Relaxed structures: Fm-3m PbSe(100) on R-3m CuGaO2(01-12)

2 cells of PbSe(100) on 2 of CuGaO2(01-12), with [010] along [2-1-10]; the film is strained by −2.8% and −3.7% in the plane and +0.9% along its normal. The learned potential PET-MAD placed the film on the substrate, for up to three pairs of terminations. DFT then relaxed up to 6 Å on each side of the interface, with the rest of the substrate held and the rest of the film rigid, and the same atoms of each slab alone.

The interface (18 Cu, 18 Ga, 36 O, 16 Pb and 16 Se atoms), relaxed in r2SCAN+rVV10:
104
Lattice="5.92 0 0 0 5.9763 0 0 0 60.48" pbc="T T F"
O 2.959 1.851 7.926
O 5.919 1.851 7.926
Cu 0.001 0.082 8.495
Cu 2.961 0.082 8.495
Ga 1.479 2.864 8.513
Ga 4.439 2.864 8.513
O 0.001 4.229 8.88
O 2.961 4.229 8.88
O 1.481 2.615 10.43
O 4.441 2.615 10.43
Cu 1.483 0.838 10.931
Cu 4.442 0.838 10.931
Ga 0 3.848 10.864
Ga 2.96 3.848 10.864
O 1.481 5.037 11.404
O 4.441 5.037 11.404
O 0 3.352 12.803
O 2.96 3.352 12.803
Cu 0 1.578 13.332
Cu 2.96 1.578 13.332
Ga 1.48 4.566 13.332
Ga 4.44 4.566 13.332
O 0 5.78 13.862
O 2.96 5.78 13.862
O 1.48 4.085 15.259
O 4.44 4.085 15.259
Cu 1.48 2.311 15.789
Cu 4.44 2.311 15.789
Ga 0 5.299 15.789
Ga 2.96 5.299 15.789
O 1.48 0.537 16.318
O 4.44 0.537 16.318
O 0 4.818 17.716
O 2.96 4.818 17.716
Ga 1.48 0.056 18.245
Ga 4.44 0.056 18.245
Cu 0 3.044 18.245
Cu 2.96 3.044 18.245
O 0 1.27 18.774
O 2.96 1.27 18.774
O 1.48 5.551 20.172
O 4.44 5.551 20.172
Ga 0 0.789 20.701
Ga 2.96 0.789 20.701
Cu 1.48 3.777 20.701
Cu 4.44 3.777 20.701
O 1.48 2.003 21.231
O 4.44 2.003 21.231
O 0 0.308 22.628
O 2.96 0.308 22.628
Ga 1.48 1.522 23.158
Ga 4.44 1.522 23.158
Cu 0 4.51 23.158
Cu 2.96 4.51 23.158
O 0.005 2.731 23.676
O 2.954 2.731 23.676
O 1.479 1.042 25.093
O 4.439 1.067 25.089
Cu 4.439 5.264 25.533
Ga 0.013 2.263 25.611
Ga 2.945 2.262 25.611
Cu 1.48 5.241 25.596
O 4.438 3.491 26.028
O 1.479 3.466 26.114
O 2.983 1.854 27.591
O 5.895 1.856 27.591
Ga 4.438 3.225 27.92
Cu 2.988 0.046 27.981
Cu 5.889 0.047 27.977
Ga 1.478 3.111 28.102
O 2.962 4.259 28.49
O 5.914 4.262 28.488
Pb 1.458 5.569 30.742
Se 1.468 2.571 30.835
Pb 4.421 2.782 31.056
Se 4.424 5.788 31.081
Se 4.423 2.746 33.938
Se 1.463 5.661 33.917
Pb 4.423 5.735 33.939
Pb 1.463 2.673 33.974
Se 1.458 2.692 37.08
Pb 4.418 2.692 37.08
Pb 1.458 5.68 37.08
Se 4.418 5.68 37.08
Pb 1.458 2.692 40.181
Se 4.418 2.692 40.181
Se 1.458 5.68 40.181
Pb 4.418 5.68 40.181
Se 1.458 2.692 43.282
Pb 4.418 2.692 43.282
Pb 1.458 5.68 43.282
Se 4.418 5.68 43.282
Pb 1.458 2.692 46.383
Se 4.418 2.692 46.383
Se 1.458 5.68 46.383
Pb 4.418 5.68 46.383
Se 1.469 2.684 49.588
Pb 4.427 2.686 49.59
Pb 1.467 5.674 49.59
Se 4.429 5.672 49.588
Pb 1.448 2.694 52.514
Se 4.413 2.693 52.515
Se 1.453 5.681 52.515
Pb 4.408 5.682 52.514

The strained slab of Fm-3m PbSe(100) alone (16 Pb and 16 Se atoms), relaxed in r2SCAN+rVV10:
32
Lattice="5.92 0 0 0 5.9763 0 0 0 35.84" pbc="T T F"
Se 1.449 2.667 7.136
Pb 4.403 2.667 7.137
Pb 1.443 5.656 7.137
Se 4.409 5.655 7.136
Pb 1.448 2.666 10.065
Se 4.409 2.664 10.065
Se 1.449 5.652 10.065
Pb 4.408 5.654 10.065
Se 1.443 2.67 13.269
Pb 4.403 2.67 13.269
Pb 1.443 5.658 13.269
Se 4.403 5.658 13.269
Pb 1.443 2.67 16.37
Se 4.403 2.67 16.37
Se 1.443 5.658 16.37
Pb 4.403 5.658 16.37
Se 1.443 2.67 19.471
Pb 4.403 2.67 19.471
Pb 1.443 5.658 19.471
Se 4.403 5.658 19.471
Pb 1.443 2.67 22.573
Se 4.403 2.67 22.573
Se 1.443 5.658 22.573
Pb 4.403 5.658 22.573
Se 1.454 2.662 25.778
Pb 4.412 2.664 25.78
Se 4.414 5.65 25.778
Pb 1.452 5.652 25.78
Pb 1.434 2.672 28.703
Se 4.399 2.67 28.704
Se 1.439 5.658 28.704
Pb 4.394 5.66 28.703
